Relaxed surfaces of LaSiSb (Cmcm)

Miller indices refer to the conventional cell with roughly a = 4.4 Å, b = 17.0 Å, c = 4.2 Å. A slab's termination, or an adsorbate's site, needn't be the most stable one. Unless it was free, the lattice is the bulk crystal's, which may come from another functional.

A (021) slab (8 La, 8 Sb and 8 Si atoms), relaxed in r2SCAN:
24
Lattice="4.4133 0 0 2.2066 9.8488 0 0 0 29.1775" pbc="T T F"
Sb 4.413 2.851 7.849
Si 4.413 7.385 8.108
La 2.207 9.427 8.836
La 2.207 5.428 9.164
Sb 2.207 2.148 9.628
Si 4.413 7.57 10.411
Si 4.413 5.465 11.564
Sb 4.413 1.159 11.803
La 2.207 7.724 12.64
La 2.207 3.599 12.862
Sb 2.207 0.329 13.532
Si 4.413 5.827 13.969
Si 4.413 3.765 15.208
Sb 2.207 9.262 15.646
La 2.207 5.992 16.315
La 2.207 1.867 16.538
Sb 4.413 8.432 17.374
Si 4.413 4.126 17.614
Si 4.413 2.022 18.766
Sb 2.207 7.444 19.549
La 2.207 4.164 20.014
La 2.207 0.165 20.342
Si 4.413 2.207 21.07
Sb 4.413 6.74 21.329

A (041) slab (10 La, 10 Sb and 10 Si atoms), relaxed in r2SCAN:
30
Lattice="4.4133 0 0 2.2066 12.1146 0 0 0 30.1142" pbc="T T F"
Sb 2.207 0.08 8.133
Si 4.413 5.435 8.111
La 2.207 3.367 8.704
Sb 2.207 10.802 9.346
La 2.207 7.253 9.407
Si 4.413 5.053 10.408
Si 4.413 2.694 10.903
Sb 4.413 9.248 11.173
La 2.207 0.473 11.512
La 2.207 4.547 12.581
Sb 2.207 7.994 12.67
Si 4.413 2.294 13.289
Si 2.207 12.066 13.851
Sb 4.413 6.478 14.299
La 4.413 9.878 14.563
La 2.207 1.818 15.552
Sb 2.207 5.218 15.815
Si 2.207 11.745 16.263
Si 2.207 9.402 16.826
Sb 4.413 3.702 17.444
La 4.413 7.15 17.533
La 4.413 11.224 18.602
Sb 2.207 2.448 18.941
Si 2.207 9.003 19.211
Si 2.207 6.643 19.706
La 4.413 4.443 20.707
Sb 4.413 0.894 20.768
La 4.413 8.329 21.41
Si 2.207 6.261 22.004
Sb 4.413 11.617 21.981
